Relaxed structures: InAs/Al0.5625Ga0.4375As0.125Sb0.875 on InP(001)

Each layer is strained to the substrate's lattice, and an alloy is one quasirandom cell.

A superlattice of the two layers (Al15As27Ga9In24Sb21), relaxed in r2SCAN:
96
Lattice="8.3226 0 0 0 8.3226 0 0 0 37.7058" pbc="T T T"
In 4.162 0.001 0.819
In 0.037 4.18 0.75
In 4.129 4.162 0.778
In 0.003 8.3 0.797
As 6.252 4.167 2.313
As 2.075 4.168 2.379
As 2.076 8.316 2.382
As 6.25 8.319 2.375
In 6.25 2.098 3.926
In 6.245 6.225 3.936
In 2.076 2.079 3.95
In 2.082 6.242 3.963
As 4.169 2.083 5.512
As 8.318 2.084 5.524
As 4.171 6.237 5.525
As 8.318 6.237 5.528
In 4.166 0.002 7.096
In 8.321 0 7.101
In 0.001 4.16 7.106
In 4.163 4.157 7.101
As 2.084 0 8.68
As 6.242 0 8.68
As 2.084 4.159 8.68
As 6.242 4.159 8.679
In 2.081 2.082 10.263
In 6.243 2.08 10.256
In 2.083 6.238 10.26
In 6.241 6.24 10.254
As 4.167 2.086 11.838
As 8.319 2.086 11.839
As 4.167 6.235 11.838
As 8.319 6.234 11.833
In 4.163 0 13.405
In 4.18 4.16 13.427
In 8.305 4.161 13.427
In 8.321 8.319 13.402
As 2.082 4.159 14.978
As 6.242 4.162 15.042
As 2.079 8.32 14.971
As 6.243 8.319 14.983
In 2.075 2.078 16.544
In 2.078 6.24 16.543
In 6.246 2.049 16.593
In 6.243 6.271 16.599
As 4.137 2.047 18.165
As 0.023 2.059 18.169
As 0.026 6.263 18.168
As 4.133 6.268 18.166
Al 4.149 4.159 19.446
Ga 0.01 4.161 19.484
Al 0.101 0 19.553
Al 4.061 8.318 19.564
Sb 6.236 4.169 21.035
Sb 6.247 8.312 21.05
As 2.075 0.001 21.051
Sb 2.083 4.168 21.056
Ga 2.078 1.997 22.531
Al 2.062 6.353 22.55
Al 6.246 2.083 22.613
Al 6.259 6.237 22.649
Sb 0.027 2.061 24.166
Sb 4.134 2.067 24.157
Sb 0.026 6.246 24.238
Sb 4.134 6.252 24.175
Ga 4.135 4.154 25.734
Al 0.003 0.027 25.814
Al 4.153 0.004 25.771
Ga 0.022 4.116 25.782
Sb 6.218 4.134 27.339
Sb 2.097 0.025 27.387
Sb 6.221 0.032 27.372
Sb 2.102 4.137 27.361
Ga 2.079 6.233 28.898
Al 6.238 6.249 28.917
Ga 2.165 2.089 28.988
Ga 6.145 2.079 28.997
Sb 0.007 2.073 30.483
As 4.142 2.056 30.47
Sb 0.02 6.264 30.493
Sb 4.137 6.255 30.487
Al 4.151 4.042 31.916
Al 4.066 0.107 32.007
Ga 0.005 4.161 32.027
Al 0.114 0.015 32.12
Sb 6.221 0.02 33.549
As 2.119 0.043 33.553
Sb 2.104 4.147 33.562
Sb 6.214 4.145 33.55
Al 2.113 6.368 35.021
Ga 2.083 2.001 35.08
Al 6.214 6.247 35.13
Al 6.248 2.08 35.165
Sb 0.033 6.265 36.63
Sb 0.033 2.055 36.694
Sb 4.137 2.061 36.695
Sb 4.129 6.264 36.694
